Relaxed structures from a DFT study of one Cs atom on free-standing monolayer h-BN with a divacancy

They can include metastable forms and reference structures, such as a clean host or a free molecule. Learned potentials proposed many of the starting structures, and made any amorphous part.

A slab (B35CsN35, net moment 1 μB), relaxed in r2SCAN+rVV10:
71
Lattice="14.9964 0 0 -7.4982 12.9873 0 0 0 14" pbc="T T F"
N -4.356 8.297 5.649
B -3.093 8.994 5.636
N -3.077 10.433 5.625
N -0.595 10.447 5.648
B -4.309 11.145 5.634
B -1.838 11.167 5.635
N -1.867 12.61 5.646
B 1.812 0.149 5.699
B 4.376 0.335 5.654
B 6.872 0.355 5.668
B 9.363 0.369 5.733
N 1.803 1.639 5.748
N 4.348 1.771 5.682
N 6.852 1.801 5.684
N 9.342 1.815 5.745
B 3.065 2.435 5.709
B 5.598 2.514 5.684
B 8.099 2.533 5.708
N 0.613 3.912 5.741
N 3.097 3.905 5.716
N 5.605 3.961 5.697
N 8.101 3.98 5.706
N 10.597 3.987 5.748
B 1.857 4.645 5.714
B -0.629 4.658 5.74
B 4.349 4.667 5.703
B 6.854 4.7 5.696
B 9.353 4.705 5.71
B 11.859 4.693 5.739
N -3.124 6.135 5.691
N -0.613 6.11 5.699
N 1.883 6.105 5.7
N 4.379 6.129 5.705
N 6.87 6.152 5.697
N 9.364 6.152 5.687
B -1.859 6.834 5.678
B 0.638 6.833 5.687
B 3.131 6.849 5.698
B 5.631 6.886 5.702
B 8.119 6.88 5.685
B 10.626 6.856 5.672
N -1.848 8.277 5.651
N 0.65 8.282 5.673
N 3.152 8.303 5.697
N 8.137 8.334 5.682
N 5.664 8.351 5.713
B -0.597 9.002 5.654
B 1.899 9.017 5.684
B 9.396 9.029 5.655
B 4.403 9.055 5.709
B 6.921 9.113 5.706
N -5.575 10.47 5.653
N 1.9 10.461 5.693
N 4.416 10.499 5.735
N 6.98 10.605 5.744
B 0.649 11.179 5.673
B 3.15 11.202 5.733
B 8.275 11.343 5.697
N -4.358 12.579 5.653
N 0.622 12.624 5.685
B 0.56 2.428 5.798
B 10.59 2.543 5.782
N -1.896 3.975 5.783
B 5.675 11.287 5.792
N 3.107 12.64 5.776
B 11.861 0.39 5.863
N 11.821 1.832 5.864
B 13.09 2.519 5.868
N -0.693 1.828 5.985
N 5.567 12.672 5.978
Cs 14.596 0.225 8.375
